Relaxed crystal structures

HgThV2O8 (I-4m2), relaxed in r2SCAN+rVV10:
{"group": "I-4m2", "cell": {"a": 7.203, "c": 6.516}, "sites": [["Hg", "2a", 0, 0, 0], ["Th", "2c", 0, 0.5, 0.25], ["V", "2b", 0, 0, 0.5], ["V", "2d", 0, 0.5, 0.75], ["O", "8i", 0.1886, 0, 0.6581], ["O", "8i", 0.3194, 0, 0.0784]]}

CdTh(AsO4)2 (I-4m2), relaxed in r2SCAN+rVV10:
{"group": "I-4m2", "cell": {"a": 7.146, "c": 6.426}, "sites": [["Cd", "2a", 0, 0, 0], ["Th", "2c", 0, 0.5, 0.25], ["As", "2b", 0, 0, 0.5], ["As", "2d", 0, 0.5, 0.75], ["O", "8i", 0.1819, 0, 0.6663], ["O", "8i", 0.3194, 0, 0.079]]}

HgTh(AsO4)2 (I-4m2), relaxed in r2SCAN+rVV10:
{"group": "I-4m2", "cell": {"a": 7.191, "c": 6.476}, "sites": [["Hg", "2a", 0, 0, 0], ["Th", "2c", 0, 0.5, 0.25], ["As", "2b", 0, 0, 0.5], ["As", "2d", 0, 0.5, 0.75], ["O", "8i", 0.1835, 0, 0.6619], ["O", "8i", 0.3221, 0, 0.0781]]}

HgTh(AsO4)2 (I-4), relaxed in r2SCAN+rVV10:
{"group": "I-4", "cell": {"a": 5.097, "c": 11.501}, "sites": [["As", "2a", 0, 0, 0], ["As", "2c", 0, 0.5, 0.25], ["Hg", "2b", 0, 0, 0.5], ["Th", "2d", 0, 0.5, 0.75], ["O", "8g", 0.2428, 0.1378, 0.0808], ["O", "8g", 0.8558, 0.7465, 0.3254]]}

CdTh(AsO4)2 (I-4), relaxed in r2SCAN+rVV10:
{"group": "I-4", "cell": {"a": 5.068, "c": 11.384}, "sites": [["As", "2a", 0, 0, 0], ["As", "2c", 0, 0.5, 0.25], ["Cd", "2b", 0, 0, 0.5], ["Th", "2d", 0, 0.5, 0.75], ["O", "8g", 0.2446, 0.1427, 0.0799], ["O", "8g", 0.8586, 0.7484, 0.3272]]}

ThSiO4 (I41/amd), relaxed in r2SCAN+rVV10:
{"group": "I4_1/amd", "origin": 2, "cell": {"a": 7.128, "c": 6.323}, "sites": [["Th", "4a", 0, 0.75, 0.125], ["Si", "4b", 0, 0.25, 0.375], ["O", "16h", 0, 0.0733, 0.21]]}

PbThSi2O8 (I-4m2), relaxed in r2SCAN+rVV10:
{"group": "I-4m2", "cell": {"a": 6.988, "c": 6.217}, "sites": [["Pb", "2a", 0, 0, 0], ["Th", "2c", 0, 0.5, 0.25], ["Si", "2b", 0, 0, 0.5], ["Si", "2d", 0, 0.5, 0.75], ["O", "8i", 0.1738, 0, 0.6759], ["O", "8i", 0.3188, 0, 0.0827]]}

ZnThTeO6 (P312), relaxed in r2SCAN+rVV10:
{"group": "P312", "cell": {"a": 5.217, "c": 4.984}, "sites": [["Th", "1a", 0, 0, 0], ["Zn", "1d", "1/3", "2/3", 0.5], ["Te", "1f", "2/3", "1/3", 0.5], ["O", "6l", 0.3704, 0.0238, 0.2799]]}

TlThSbO6 (P312), relaxed in r2SCAN+rVV10:
{"group": "P312", "cell": {"a": 5.485, "c": 4.943}, "sites": [["Th", "1a", 0, 0, 0], ["Tl", "1d", "1/3", "2/3", 0.5], ["Sb", "1f", "2/3", "1/3", 0.5], ["O", "6l", 0.3659, 0.0354, 0.2712]]}

CdThTeO6 (P312), relaxed in r2SCAN+rVV10:
{"group": "P312", "cell": {"a": 5.454, "c": 4.889}, "sites": [["Th", "1a", 0, 0, 0], ["Cd", "1d", "1/3", "2/3", 0.5], ["Te", "1f", "2/3", "1/3", 0.5], ["O", "6l", 0.3719, 0.0471, 0.274]]}

CdThV2O8 (I-4m2), relaxed in r2SCAN+rVV10:
{"group": "I-4m2", "cell": {"a": 7.175, "c": 6.456}, "sites": [["Cd", "2a", 0, 0, 0], ["Th", "2c", 0, 0.5, 0.25], ["V", "2b", 0, 0, 0.5], ["V", "2d", 0, 0.5, 0.75], ["O", "8i", 0.1861, 0, 0.6636], ["O", "8i", 0.3174, 0, 0.0786]]}
